Relaxed point defects in Cu2Nb8O21 (C2/m)

Each is one defect in a periodic cell, named by the atoms that it adds and removes. Nearby atoms may have rearranged, and its site needn't be the most stable one. Unless it was free, the lattice is the bulk crystal's, which may come from another functional.

Nb in place of one O atom (Cu6Nb25O62, charge +1), loosely relaxed in r2SCAN:
93
Lattice="-1.8122 0 10.0304 10.5738 0 -0.0021 5.2869 9.6492 -0.001" pbc="T T T"
Cu 5.347 1.636 0.05
Cu 10.537 1.627 0.021
Cu 5.182 8.025 0.005
Cu 10.588 8.03 0.055
Nb 2.603 3.207 0.648
Nb 13.084 9.647 0.625
Nb 7.897 6.438 0.667
O 15.087 9.639 1.018
O 5.915 0.004 1.112
O 2.834 1.175 1.088
O 7.938 2.035 1.083
O 11.3 3.199 1.09
O 4.597 3.257 1.112
O 7.899 4.368 1.108
O 13.259 5.264 1.074
O 5.978 6.409 1.133
O 9.847 6.433 1.084
O 13.156 7.591 1.072
O 7.809 8.485 1.12
Nb 13.241 6.43 2.728
O 13.187 9.635 2.735
Nb 2.72 0.043 2.76
O 2.652 3.197 2.76
Nb 7.972 3.198 2.754
O 7.935 6.409 2.767
O 1.083 1.175 3.036
Nb 9.95 0.007 3.073
O 9.521 2.031 3.115
O 9.534 4.412 3.129
O 4.231 5.233 3.141
O 4.256 7.624 3.066
O 11.661 7.599 3.144
O 9.511 8.443 3.147
O 4.241 1.198 3.247
O 6.39 2.018 3.159
Nb 4.699 3.208 3.165
O 6.391 4.399 3.237
O 11.689 5.218 3.156
Nb 5.933 6.372 3.239
Nb 9.986 6.414 3.179
O 6.427 8.43 3.308
Nb 11.243 3.198 3.352
Nb 11.241 9.628 3.368
O 2.537 0.054 4.897
O 7.989 3.216 4.892
O 2.687 6.469 4.869
O 9.637 0.059 4.983
O 4.332 3.311 5.021
O 9.666 6.448 5.024
O 0.826 3.132 5.145
O 11.435 9.568 5.142
O 6.092 6.541 5.154
Nb 6.155 8.65 5.48
O 4.612 1.244 6.744
Nb 8.11 3.212 6.681
Nb 2.799 6.437 6.658
O 4.579 7.667 6.819
O 7.63 7.679 6.845
Nb 2.902 0.017 6.868
O 7.619 1.234 6.858
O 9.833 1.998 6.947
Nb 4.076 3.214 6.885
O 2.365 4.413 6.858
O 9.828 4.408 6.871
O 4.503 5.264 6.947
O 7.683 5.265 6.856
Nb 9.384 6.423 6.913
O 9.842 8.435 6.901
O 12.956 8.45 6.937
Nb -1.24 0.014 6.956
O 2.39 2.009 6.976
Nb 6.104 0.012 7.27
Nb 0.808 3.207 7.295
O 6.12 3.282 7.279
Nb 6.093 6.334 7.33
O 11.414 6.423 7.268
O 6.051 1.17 8.937
O 8.059 3.229 8.939
O 0.817 4.377 8.949
O 2.806 6.449 8.922
O 9.477 6.438 8.949
O 8.04 9.641 8.914
O -1.075 0.015 8.976
O 0.826 2.026 8.958
O 4.195 3.225 8.953
O 6.144 5.258 9.014
O 6.096 7.593 8.951
O 11.367 8.481 8.954
Nb 6.183 3.205 9.405
Nb 11.501 6.435 9.385
Nb 6.147 9.64 9.432
Cu 3.451 4.832 10.015
Cu 8.817 4.817 10.025

Nb in place of one O atom (Cu6Nb25O62, charge +3), loosely relaxed in r2SCAN:
93
Lattice="-1.8122 0 10.0304 10.5738 0 -0.0021 5.2869 9.6492 -0.001" pbc="T T T"
Cu 10.52 1.622 0.006
Cu 10.692 8.019 0.046
Cu 5.395 1.654 0.11
Nb 13.026 9.638 0.617
Nb 2.601 3.214 0.653
Nb 7.917 6.415 0.68
O 15.068 9.628 0.971
O 2.868 1.165 1.107
O 7.913 2.017 1.086
O 11.304 3.18 1.09
O 4.598 3.274 1.128
O 7.903 4.353 1.109
O 13.248 5.262 1.076
O 5.973 6.432 1.113
O 9.854 6.437 1.081
O 13.144 7.587 1.063
O 7.854 8.489 1.128
O 11.135 9.645 1.113
Nb 13.221 6.433 2.727
O 13.159 9.622 2.707
Nb 2.704 0.033 2.766
O 2.644 3.184 2.765
Nb 7.961 3.176 2.757
O 7.931 6.381 2.756
Nb 9.925 0.002 2.998
O 1.086 1.161 3.06
O 9.516 2.019 3.111
O 9.526 4.4 3.131
O 4.251 7.609 3.056
O 11.632 7.597 3.124
O 6.362 1.994 3.161
Nb 4.67 3.182 3.179
O 6.372 4.376 3.214
O 4.202 5.212 3.153
O 11.682 5.215 3.17
Nb 5.907 6.308 3.165
Nb 9.974 6.395 3.171
O 9.469 8.433 3.218
O 4.197 1.177 3.338
O 6.428 8.403 3.259
Nb 11.235 3.194 3.363
Nb 11.217 9.615 3.395
O 9.578 0.033 4.927
O 7.97 3.231 4.897
O 2.694 6.509 4.873
O 2.402 0.012 5.023
O 9.662 6.447 5.034
O 4.385 3.309 5.052
O 6.066 6.563 5.094
O 0.831 3.141 5.154
O 11.447 9.545 5.168
Nb 6.032 8.601 5.344
Nb 8.111 3.228 6.68
Nb 2.793 6.45 6.657
O 4.627 1.234 6.797
O 2.377 4.432 6.847
O 7.561 7.736 6.803
O 4.753 7.764 6.829
Nb -1.201 0.058 6.917
Nb 2.974 0.085 6.892
O 7.636 1.247 6.875
O 9.851 2.01 6.921
Nb 4.09 3.255 6.905
O 9.829 4.42 6.888
O 4.51 5.321 6.945
O 7.696 5.302 6.897
Nb 9.387 6.447 6.894
O 9.833 8.46 6.946
O 13.038 8.458 6.939
O 2.422 2.036 6.969
O 11.426 6.443 7.247
Nb 0.817 3.226 7.294
O 6.128 3.305 7.283
Nb 11.446 9.645 7.28
Nb 6.114 6.326 7.384
O -1.038 0.034 8.949
O 6.064 1.162 8.934
O 8.066 3.234 8.942
O 0.844 4.382 8.944
O 2.829 6.444 8.902
O 9.495 6.443 8.945
O 11.428 8.472 8.941
O 7.991 9.61 8.863
O 0.847 2.022 8.966
O 4.197 3.21 8.958
O 6.113 5.242 9.024
O 6.112 7.592 8.975
Nb 6.199 3.185 9.414
Nb 11.516 6.428 9.384
Nb 6.132 9.646 9.478
Cu 3.403 4.827 9.995
Cu 8.871 4.813 10.022
Cu 3.343 8.031 9.996

Nb in place of one O atom (Cu6Nb25O62, charge +5), loosely relaxed in r2SCAN:
93
Lattice="-1.8122 0 10.0304 10.5738 0 -0.0021 5.2869 9.6492 -0.001" pbc="T T T"
Cu 10.651 4.821 -0.001
Cu 10.69 8.021 0.047
Cu 5.414 1.667 0.106
Nb 13.021 9.641 0.605
Nb 2.571 3.218 0.658
Nb 7.91 6.41 0.702
O 15.183 9.622 0.972
O 5.864 0.004 1.084
O 2.9 1.171 1.116
O 8.033 1.997 1.092
O 11.276 3.182 1.103
O 4.571 3.291 1.122
O 7.865 4.344 1.12
O 13.194 5.267 1.087
O 5.943 6.436 1.13
O 9.836 6.44 1.085
O 13.221 7.607 1.065
O 7.792 8.502 1.151
Nb 13.207 6.435 2.735
O 13.19 9.622 2.718
Nb 2.717 0.048 2.781
O 2.629 3.174 2.768
Nb 7.952 3.179 2.767
O 7.914 6.38 2.761
Nb 9.905 0.024 2.912
O 1.059 1.14 3.004
O 6.365 1.978 3.129
O 9.522 4.382 3.13
Nb 5.875 6.299 3.133
O 4.23 7.623 3.112
O 11.623 7.603 3.098
O 9.484 1.982 3.235
Nb 4.666 3.183 3.162
O 6.352 4.364 3.199
O 4.185 5.212 3.159
O 11.667 5.216 3.209
Nb 9.966 6.383 3.18
O 9.467 8.431 3.176
O 4.204 1.178 3.335
O 6.381 8.41 3.294
Nb 11.231 3.183 3.379
Nb 11.206 9.611 3.394
O 7.926 3.283 4.907
O 13.246 6.496 4.868
O 4.36 3.296 5.045
O 9.572 6.501 5.028
O 4.64 9.629 4.997
O 7.765 9.638 4.996
O 6.159 6.482 5.112
O 0.841 3.109 5.166
O 11.42 9.537 5.162
Nb 6.223 8.448 5.342
Nb 2.782 6.438 6.648
Nb 8.089 3.278 6.685
O 4.639 1.249 6.803
O 7.615 1.249 6.816
O 4.777 7.811 6.763
O 7.524 7.798 6.829
Nb 3.002 0.115 6.895
Nb 9.277 0.105 6.862
O 9.803 2.033 6.913
Nb 4.091 3.276 6.891
O 2.364 4.431 6.852
O 9.841 4.436 6.854
O 4.499 5.334 6.94
Nb 9.421 6.431 6.903
O 13.02 8.467 6.887
O 2.417 2.033 6.992
O 7.71 5.337 6.997
O 9.828 8.463 6.97
O 11.419 6.443 7.244
Nb 0.808 3.215 7.295
O 6.118 3.328 7.285
Nb 11.425 9.634 7.287
Nb 6.089 6.326 7.422
O 4.286 9.635 8.825
O 6.11 1.158 8.927
O 8.054 3.238 8.939
O 0.825 4.378 8.944
O 2.826 6.443 8.89
O 11.478 8.473 8.942
O 7.937 9.619 8.854
O 0.788 2.003 8.969
O 4.197 3.182 8.962
O 6.046 5.241 9.049
O 9.5 6.474 8.961
O 6.098 7.598 8.996
Nb 6.187 3.188 9.424
Nb 11.514 6.42 9.398
Nb 0.836 0.001 9.527
Cu 8.769 1.628 10.01
Cu 3.371 4.824 9.972
Cu 3.377 8.026 9.951

Nb in place of one O atom (Cu6Nb25O62, charge +7), loosely relaxed in r2SCAN:
93
Lattice="-1.8122 0 10.0304 10.5738 0 -0.0021 5.2869 9.6492 -0.001" pbc="T T T"
Cu 10.653 4.819 0.009
Cu 10.71 8.033 0.049
Cu 5.479 1.691 0.14
Nb 13.019 9.637 0.609
Nb 2.544 3.222 0.664
Nb 7.948 6.399 0.725
O 15.219 9.617 0.971
O 5.848 0.006 1.064
O 2.924 1.178 1.123
O 8.059 1.984 1.096
O 11.249 3.168 1.105
O 4.557 3.309 1.112
O 7.892 4.33 1.129
O 13.132 5.269 1.095
O 5.943 6.435 1.089
O 9.859 6.443 1.101
O 13.269 7.61 1.08
O 7.807 8.51 1.171
O 13.187 9.617 2.723
Nb 2.722 0.065 2.796
O 2.612 3.161 2.762
Nb 7.956 3.168 2.778
O 7.91 6.358 2.754
Nb 13.189 6.433 2.751
Nb 9.886 0.026 2.901
O 1.05 1.122 3.001
Nb 5.847 6.261 3.039
O 6.357 1.965 3.123
Nb 4.659 3.17 3.136
O 4.165 5.199 3.132
O 11.61 7.605 3.089
O 6.335 4.341 3.168
O 9.519 4.376 3.157
O 11.658 5.216 3.234
Nb 9.959 6.374 3.201
O 4.232 7.623 3.171
O 9.448 8.43 3.202
O 9.475 1.967 3.28
O 6.397 8.375 3.265
O 4.194 1.177 3.382
Nb 11.227 3.176 3.4
Nb 11.194 9.602 3.414
O 7.904 3.31 4.916
O 13.235 6.486 4.877
O -0.51 0.001 5.037
O 4.319 3.314 5.036
O 6.19 6.402 5.047
O 9.545 6.533 5.049
O 7.695 9.629 5.032
O 0.851 3.126 5.185
O 11.41 9.507 5.179
Nb 6.23 8.28 5.252
Nb 8.074 3.307 6.688
Nb 2.774 6.434 6.652
O 4.838 7.86 6.735
Nb 9.214 0.153 6.808
O 4.683 1.266 6.801
O 7.592 1.262 6.781
O 7.442 7.866 6.81
Nb 3.082 0.175 6.852
O 9.815 2.013 6.884
Nb 4.116 3.302 6.868
O 2.379 4.426 6.892
O 9.831 4.435 6.868
O 4.511 5.371 6.928
Nb 9.443 6.43 6.912
O 13.026 8.471 6.884
O 2.41 2.007 6.958
O 7.706 5.383 7.024
O 9.822 8.475 7.013
O 11.418 6.438 7.249
Nb 0.812 3.242 7.303
O 6.116 3.361 7.28
Nb 11.435 9.61 7.311
Nb 6.086 6.336 7.486
O -0.963 0.008 8.744
O 7.851 9.618 8.755
O 6.155 1.149 8.925
O 8.051 3.237 8.929
O 2.829 6.447 8.885
O 0.787 2.009 8.961
O 4.206 3.161 8.958
O 0.813 4.389 8.951
O 9.497 6.492 8.975
O 6.083 7.603 9.034
O 11.501 8.463 8.952
O 6.019 5.237 9.074
Nb 6.183 3.181 9.436
Nb 11.515 6.417 9.42
Nb 0.831 0.009 9.572
Cu 3.318 4.811 9.931
Cu 3.381 8.037 9.933
Cu 8.821 1.615 9.99

Nb in place of one O atom (Cu6Nb25O62, charge -1), loosely relaxed in r2SCAN:
93
Lattice="-1.8122 0 10.0304 10.5738 0 -0.0021 5.2869 9.6492 -0.001" pbc="T T T"
Cu 5.235 4.947 0.072
Nb 7.901 6.431 0.633
Nb 13.162 9.619 0.63
Nb 2.472 3.243 0.681
O 2.766 1.206 1.012
Cu 5.727 1.701 1.043
O 13.239 7.579 1.047
O 7.902 2.049 1.088
O 11.116 3.134 1.085
O 4.557 3.227 1.067
O 7.951 4.385 1.083
O 13.258 5.274 1.068
O 9.874 6.411 1.094
O 6.002 6.49 1.093
O 7.991 8.482 1.093
O 11.271 9.455 1.101
O 15.121 9.635 1.061
Nb 13.261 6.438 2.723
Nb 7.989 9.647 2.71
O 13.206 9.628 2.743
O 2.623 3.198 2.788
Nb 7.972 3.245 2.772
O 7.941 6.427 2.772
O 1.093 1.171 3.054
O 4.261 1.171 3.101
O 9.496 2.003 3.126
O 9.512 4.42 3.145
O 11.676 5.223 3.113
Nb 9.99 6.43 3.149
O 4.248 7.636 3.073
O 6.39 8.456 3.125
Nb 15.282 9.641 3.094
O 6.396 2.007 3.174
Nb 4.656 3.23 3.241
O 6.381 4.405 3.162
O 4.228 5.244 3.156
O 11.682 7.6 3.16
O 9.54 8.434 3.164
Nb 11.214 3.199 3.302
Nb 5.956 6.437 3.34
Nb 11.245 9.607 3.382
O 13.257 6.52 4.84
O 7.955 9.613 4.833
O 7.961 3.225 4.895
O 9.595 0.01 4.96
O 4.309 3.131 5.009
O 9.697 6.388 5.027
O 11.315 3.149 5.085
O 6.054 6.471 5.128
O 11.351 9.639 5.165
O 2.35 4.451 6.634
Nb 2.795 6.446 6.637
Nb 8.058 9.605 6.644
Nb 8.057 3.22 6.7
Nb 9.316 0.016 6.815
O 2.265 1.903 6.797
O 7.597 5.253 6.824
O 7.629 7.612 6.836
O 12.903 8.464 6.842
O 4.476 1.184 6.927
O 7.608 1.202 6.886
O 4.506 5.258 6.887
Nb 9.305 6.418 6.876
O 4.493 7.648 6.906
O 9.798 8.425 6.9
O 9.776 2.027 6.967
Nb 3.987 3.236 6.964
O 9.721 4.436 7.013
Nb 0.79 3.28 7.169
O 6.033 9.632 7.235
Nb 6.042 0 7.298
O 6.086 3.209 7.292
Nb 6.04 6.431 7.287
O 11.384 6.391 7.27
O -1.228 0.031 8.905
O 2.75 0.031 8.862
O 8.045 3.263 8.914
O 2.773 6.479 8.897
O 6.191 7.585 8.944
O 11.396 8.476 8.942
O 6.056 1.169 8.976
Nb 2.399 2.159 8.983
O 4.213 3.426 9.01
O 1.042 4.269 8.961
O 6.132 5.274 8.959
O 9.478 6.435 8.959
Nb 0.74 0.004 9.371
Nb 6.194 3.217 9.388
Nb 11.474 6.409 9.359
Cu 8.968 1.636 9.914
Cu 8.874 4.815 10.015
Cu 8.625 8.04 9.964
Cu 3.556 8.054 10.004

Nb in place of one O atom (Cu6Nb25O62, charge +2, atomic moments summing to 0.9 μB), loosely relaxed in r2SCAN:
93
Lattice="-1.8122 0 10.0304 10.5738 0 -0.0021 5.2869 9.6492 -0.001" pbc="T T T"
Cu 10.538 1.628 0.02
Cu 10.612 8.027 0.042
Cu 5.386 1.642 0.083
Nb 13.047 9.639 0.621
Nb 2.605 3.213 0.65
Nb 7.908 6.424 0.676
O 15.07 9.63 0.991
O 5.875 0.001 1.116
O 2.845 1.173 1.093
O 7.927 2.021 1.089
O 11.303 3.197 1.094
O 4.597 3.26 1.121
O 7.907 4.355 1.109
O 2.694 5.266 1.079
O 5.977 6.411 1.116
O 9.855 6.433 1.083
O 13.13 7.588 1.067
O 7.839 8.485 1.116
Nb 13.233 6.433 2.732
O 13.171 9.624 2.721
Nb 2.716 0.035 2.751
O 2.65 3.189 2.764
Nb 7.97 3.184 2.759
O 7.934 6.392 2.757
Nb 9.94 0.003 3.03
O 4.258 7.61 3.043
O 1.088 1.169 3.057
O 9.519 2.024 3.118
O 9.532 4.406 3.133
O 11.649 7.595 3.145
O 6.379 2.004 3.163
Nb 4.684 3.191 3.175
O 6.381 4.385 3.219
O 4.215 5.216 3.157
O 11.689 5.216 3.166
Nb 5.92 6.335 3.197
Nb 9.983 6.403 3.17
O 9.496 8.437 3.179
O 4.222 1.185 3.293
O 6.432 8.417 3.26
Nb 11.242 3.194 3.359
Nb 11.229 9.62 3.384
O 2.479 0.013 4.946
O 7.978 3.23 4.899
O 2.706 6.501 4.876
O 9.6 0.038 4.955
O 4.37 3.303 5.043
O 9.651 6.449 5.025
O 6.083 6.54 5.116
O 0.829 3.145 5.152
O 11.442 9.555 5.161
Nb 6.086 8.614 5.37
Nb 8.11 3.22 6.685
Nb 2.805 6.46 6.665
O 4.604 1.23 6.789
O 4.71 7.735 6.823
O 7.569 7.712 6.826
Nb -1.199 0.052 6.939
Nb 2.912 0.055 6.879
O 7.629 1.243 6.873
O 9.843 2.014 6.936
Nb 4.081 3.234 6.899
O 2.376 4.43 6.855
O 9.828 4.42 6.88
O 4.507 5.301 6.948
O 7.694 5.29 6.891
Nb 9.386 6.446 6.895
O 9.818 8.455 6.922
O 2.4 2.026 6.961
O 13.016 8.459 6.952
O 11.42 6.443 7.249
Nb 6.135 0.001 7.275
Nb 0.814 3.23 7.294
O 6.121 3.295 7.281
Nb 6.107 6.315 7.371
O 6.067 1.164 8.936
O 8.062 3.233 8.943
O 0.832 4.388 8.947
O 2.812 6.447 8.91
O 9.484 6.441 8.945
O 11.384 8.476 8.944
O 8.012 9.624 8.888
O -1.073 0.023 8.975
O 0.838 2.034 8.959
O 4.197 3.213 8.958
O 6.13 5.238 9.02
O 6.101 7.583 8.963
Nb 6.193 3.185 9.415
Nb 11.499 6.434 9.386
Nb 6.125 9.648 9.445
Cu 3.429 4.827 10.009
Cu 8.857 4.818 10.026
Cu 3.329 8.024 10.01

Nb in place of one O atom (Cu6Nb25O62, charge +4, atomic moments summing to 0.9 μB), loosely relaxed in r2SCAN:
93
Lattice="-1.8122 0 10.0304 10.5738 0 -0.0021 5.2869 9.6492 -0.001" pbc="T T T"
Cu 5.431 1.671 0.131
Cu 10.693 8.017 0.051
Nb 13.022 9.639 0.613
Nb 2.593 3.216 0.657
Nb 7.919 6.411 0.69
O 15.105 9.637 0.952
O 2.874 1.167 1.112
O 7.952 2.01 1.087
O 11.296 3.184 1.097
O 4.589 3.277 1.128
O 7.899 4.349 1.113
O 13.242 5.264 1.08
O 5.965 6.427 1.117
O 9.851 6.44 1.082
O 13.161 7.593 1.062
O 7.835 8.494 1.138
O 11.134 9.648 1.101
Nb 13.219 6.435 2.73
O 13.175 9.62 2.708
Nb 2.715 0.038 2.774
O 2.641 3.179 2.769
Nb 7.964 3.174 2.762
O 7.928 6.379 2.757
Nb 9.929 0.007 2.955
O 1.082 1.15 3.043
O 9.526 4.395 3.137
Nb 5.897 6.297 3.145
O 4.25 7.611 3.067
O 11.632 7.599 3.118
O 6.367 1.987 3.153
O 9.509 2.007 3.152
Nb 4.67 3.18 3.178
O 6.366 4.367 3.203
O 4.197 5.209 3.161
O 11.678 5.215 3.177
Nb 9.974 6.39 3.174
O 9.472 8.43 3.208
O 4.205 1.176 3.332
O 6.423 8.398 3.28
Nb 11.234 3.19 3.37
Nb 11.218 9.612 3.397
O 7.954 3.252 4.903
O 2.686 6.503 4.871
O -0.816 0.006 4.973
O 2.44 0.005 5.003
O 9.634 6.465 5.035
O 4.384 3.302 5.055
O 6.102 6.518 5.1
O 0.829 3.134 5.161
O 11.427 9.544 5.17
Nb 6.126 8.516 5.342
Nb 8.095 3.253 6.683
Nb 2.784 6.444 6.652
O 4.626 1.244 6.806
O 7.621 1.245 6.845
O 2.368 4.431 6.848
O 4.741 7.787 6.792
O 7.515 7.783 6.802
Nb 2.98 0.108 6.882
Nb 9.296 0.08 6.9
O 9.823 2.019 6.922
Nb 4.085 3.268 6.904
O 9.826 4.427 6.883
O 7.696 5.327 6.933
Nb 9.398 6.442 6.897
O 13.014 8.463 6.913
O 2.414 2.038 6.974
O 4.501 5.328 6.952
O 9.817 8.461 6.957
O 11.417 6.441 7.247
Nb 0.804 3.221 7.294
O 6.124 3.318 7.285
Nb 11.42 9.639 7.286
Nb 6.095 6.329 7.402
O 7.96 9.608 8.85
O -1.008 0.017 8.883
O 6.087 1.161 8.929
O 8.064 3.231 8.94
O 0.837 4.379 8.943
O 2.826 6.449 8.896
O 11.438 8.471 8.94
O 0.825 2.013 8.968
O 4.198 3.202 8.961
O 6.098 5.242 9.033
O 9.493 6.454 8.952
O 6.091 7.597 8.984
Nb 6.198 3.187 9.418
Nb 11.514 6.424 9.39
Nb 0.854 0 9.509
Cu 8.742 1.625 10.019
Cu 3.388 4.827 9.99
Cu 8.877 4.813 10.024
Cu 3.341 8.029 9.981

Nb in place of one O atom (Cu6Nb25O62, charge +6, atomic moments summing to 0.8 μB), loosely relaxed in r2SCAN:
93
Lattice="-1.8122 0 10.0304 10.5738 0 -0.0021 5.2869 9.6492 -0.001" pbc="T T T"
Cu 10.644 4.821 0.006
Cu 5.476 1.693 0.147
Cu 10.724 8.026 0.057
Nb 13.021 9.639 0.602
Nb 2.551 3.219 0.66
Nb 7.923 6.404 0.712
O 15.2 9.62 0.967
O 5.852 0.007 1.072
O 2.905 1.174 1.119
O 8.047 1.992 1.092
O 11.257 3.174 1.103
O 4.56 3.302 1.116
O 7.876 4.338 1.124
O 13.152 5.267 1.091
O 5.943 6.443 1.116
O 9.844 6.443 1.091
O 13.25 7.609 1.071
O 7.805 8.505 1.163
Nb 13.198 6.434 2.741
O 13.186 9.622 2.716
Nb 2.72 0.056 2.788
O 2.618 3.167 2.762
Nb 7.955 3.175 2.772
O 7.913 6.37 2.758
Nb 9.892 0.025 2.902
O 1.054 1.129 3.004
O 6.36 1.973 3.123
Nb 4.661 3.178 3.148
O 9.519 4.38 3.144
O 4.174 5.205 3.143
Nb 5.862 6.282 3.093
O 4.229 7.624 3.139
O 11.617 7.606 3.088
O 6.342 4.353 3.187
O 11.66 5.217 3.221
Nb 9.962 6.379 3.188
O 9.458 8.431 3.191
O 4.2 1.179 3.35
O 9.479 1.976 3.254
O 6.388 8.394 3.285
Nb 11.229 3.18 3.389
Nb 11.2 9.607 3.404
O 7.916 3.296 4.911
O 13.238 6.487 4.873
O 4.329 3.299 5.04
O 9.567 6.517 5.04
O 4.696 9.637 5.008
O 7.746 9.632 5.007
O 6.172 6.454 5.084
O 0.847 3.121 5.175
O 11.413 9.525 5.17
Nb 6.227 8.38 5.307
Nb 2.78 6.437 6.65
Nb 8.084 3.29 6.687
Nb 9.246 0.128 6.833
O 4.658 1.254 6.811
O 7.608 1.253 6.796
O 4.802 7.835 6.752
O 7.498 7.82 6.82
Nb 3.039 0.142 6.875
O 9.815 2.018 6.894
Nb 4.102 3.286 6.881
O 2.374 4.427 6.878
O 9.835 4.435 6.862
O 4.506 5.351 6.931
Nb 9.428 6.433 6.907
O 13.022 8.47 6.882
O 2.41 2.016 6.973
O 7.707 5.355 7.013
O 9.828 8.47 6.995
O 11.418 6.44 7.248
Nb 0.811 3.232 7.3
O 6.117 3.342 7.28
Nb 11.432 9.622 7.3
Nb 6.088 6.334 7.45
O -0.985 0.001 8.787
O 7.881 9.604 8.802
O 6.145 1.154 8.925
O 8.054 3.239 8.931
O 0.817 4.383 8.948
O 2.832 6.441 8.887
O 11.497 8.468 8.946
O 0.788 2.003 8.963
O 4.204 3.17 8.962
O 9.501 6.484 8.97
O 6.08 7.6 9.015
O 6.031 5.24 9.058
Nb 6.188 3.186 9.428
Nb 11.517 6.418 9.409
Nb 0.832 0.003 9.554
Cu 3.322 4.815 9.947
Cu 3.371 8.027 9.948
Cu 8.815 1.619 9.993

Nb in place of one Cu atom (Cu5Nb25O63, charge +4), loosely relaxed in r2SCAN:
93
Lattice="-1.8122 0 10.0304 10.5738 0 -0.0021 5.2869 9.6492 -0.001" pbc="T T T"
Cu 4.983 1.611 0.004
Cu 10.751 8.059 0.027
Nb 10.643 1.655 0.149
Cu 10.878 5.035 0.256
Nb 2.698 3.251 0.646
Nb 13.111 9.611 0.616
Nb 7.913 6.434 0.666
O 8.565 2.043 0.927
O 5.986 0.031 1.044
O 2.077 1.142 1.026
O 4.593 3.202 1.03
O 13.302 7.613 1.049
O 9.98 0.004 1.065
O 11.2 3.3 1.085
O 7.916 4.325 1.063
O 13.219 5.277 1.05
O 6.019 6.424 1.12
O 9.858 6.503 1.117
O 8.064 8.535 1.074
O 7.975 0.032 2.689
O 2.646 3.222 2.706
Nb 8.043 3.2 2.731
Nb 13.269 6.446 2.735
Nb 2.659 0.002 2.776
O 7.958 6.437 2.771
O 4.215 1.223 2.944
O 6.423 2.026 2.889
O 4.258 5.215 3.087
O 11.679 5.257 3.121
O 4.255 7.63 3.123
O 11.697 7.659 3.114
O 6.409 8.446 3.14
O 9.566 2.026 3.212
Nb 4.74 3.242 3.167
O 6.423 4.389 3.176
O 9.524 4.433 3.17
Nb 9.99 6.47 3.209
O 9.521 8.48 3.202
Nb 4.714 9.626 3.211
Nb 5.949 0.016 3.322
O 1.102 1.195 3.273
Nb 11.262 3.249 3.424
Nb 5.973 6.413 3.364
O 7.899 3.153 4.837
O 2.689 6.391 4.843
O 2.671 0.032 4.908
O 4.389 3.126 4.996
O 14.924 9.611 5.011
O 6.046 0.11 5.099
O 9.747 6.447 5.069
O 11.416 3.272 5.188
O 6.069 6.45 5.156
Nb 8.074 3.198 6.609
Nb 2.791 6.407 6.634
O 9.789 1.989 6.75
Nb 8.068 9.647 6.689
O 2.366 4.375 6.844
O 7.641 5.238 6.803
O 12.896 8.447 6.761
Nb 14.569 9.618 6.849
O 4.472 1.203 6.89
O 7.618 1.175 6.878
Nb 4.015 3.199 6.86
O 4.527 5.196 6.941
Nb 9.312 6.422 6.918
O 4.485 7.62 6.889
O 9.789 8.452 6.937
O 9.766 4.395 6.955
O 7.633 7.635 6.954
O 2.305 2.007 7.062
Nb 0.723 3.211 7.285
O 6.111 3.217 7.288
Nb 6.056 6.425 7.28
O 11.409 6.403 7.272
O 6.049 9.633 7.323
Nb 11.333 9.642 7.26
O 8.092 2.858 8.871
O 2.838 6.391 8.894
O 11.561 8.486 8.923
O -1.254 0.077 8.957
O 2.724 0.063 8.986
O 5.947 1.138 8.969
O 0.285 2.089 9.026
O 4.188 3.198 8.966
O 0.957 4.343 8.954
O 6.311 5.255 8.956
O 9.517 6.466 8.959
O 5.952 7.597 8.979
Nb 6.099 3.23 9.337
Nb 11.558 6.435 9.342
Nb 6.153 9.621 9.372
Cu 3.713 4.852 10.001
Cu 3.491 7.943 10.003

Nb in place of one Cu atom (Cu5Nb25O63, charge +3, atomic moments summing to 0.9 μB), loosely relaxed in r2SCAN:
93
Lattice="-1.8122 0 10.0304 10.5738 0 -0.0021 5.2869 9.6492 -0.001" pbc="T T T"
Cu 10.731 8.067 0.03
Nb 10.648 1.634 0.062
Cu 10.876 5.006 0.214
Nb 2.644 3.246 0.649
Nb 13.129 9.62 0.619
Nb 7.911 6.439 0.667
O 5.996 0.043 1.048
O 2.072 1.131 1.039
O 8.529 2.048 0.962
O 4.565 3.192 1.033
O 13.252 7.608 1.046
O 11.209 3.31 1.119
O 7.922 4.338 1.072
O 13.252 5.278 1.053
O 6.019 6.41 1.121
O 9.864 6.482 1.11
O 8.083 8.532 1.079
O 15.229 9.585 1.05
O 7.965 0.034 2.697
O 2.646 3.22 2.721
Nb 8.041 3.203 2.739
Nb 13.27 6.451 2.73
Nb 2.661 0.007 2.779
O 7.957 6.443 2.772
O 4.217 1.22 2.947
O 6.417 2.031 2.908
O 4.252 5.217 3.109
O 11.682 5.261 3.12
O 4.256 7.629 3.098
O 11.697 7.66 3.126
O 6.409 8.45 3.131
Nb 4.731 3.243 3.164
O 6.416 4.394 3.168
O 9.523 4.436 3.171
Nb 9.993 6.47 3.2
O 9.527 8.48 3.206
Nb 4.719 9.646 3.165
Nb 5.951 0.02 3.321
O 1.109 1.194 3.302
O 9.557 2.026 3.25
Nb 11.258 3.248 3.406
Nb 5.968 6.418 3.361
O 2.69 6.409 4.845
O 2.684 0.034 4.911
O 7.888 3.171 4.852
O 4.388 3.108 4.996
O 14.894 9.56 4.985
O 6.065 0.121 5.102
O 9.741 6.435 5.062
O 11.417 3.287 5.18
O 6.076 6.457 5.152
Nb 8.069 3.207 6.629
Nb 2.797 6.409 6.635
O 9.797 1.99 6.733
Nb 8.078 9.647 6.695
O 2.373 4.379 6.841
O 7.641 5.245 6.828
O 12.905 8.449 6.772
Nb 14.594 9.622 6.826
O 4.483 1.196 6.908
O 7.642 1.182 6.916
Nb 4.028 3.204 6.874
O 9.771 4.399 6.946
O 4.531 5.199 6.908
Nb 9.318 6.427 6.915
O 4.494 7.614 6.903
O 7.641 7.638 6.933
O 9.8 8.449 6.921
O 2.312 2.01 7.064
Nb 0.73 3.214 7.272
O 6.105 3.215 7.28
Nb 6.058 6.43 7.285
O 11.412 6.4 7.269
O 6.061 9.64 7.309
Nb 11.347 9.64 7.262
O 8.071 3.052 8.891
O 0.964 4.332 8.947
O 2.836 6.384 8.893
O 11.521 8.478 8.92
O 2.729 0.063 8.977
O 6.027 1.147 8.97
O 0.247 2.082 9.02
O 4.194 3.193 8.958
O 6.216 5.264 8.958
O 9.515 6.466 8.955
O 6.033 7.6 8.975
O 4.077 9.612 8.956
Nb 11.555 6.429 9.345
Nb 6.125 3.234 9.359
Nb 6.145 9.621 9.378
Cu 3.157 1.619 10.019
Cu 3.666 4.826 10.019
Cu 3.487 7.916 10.019
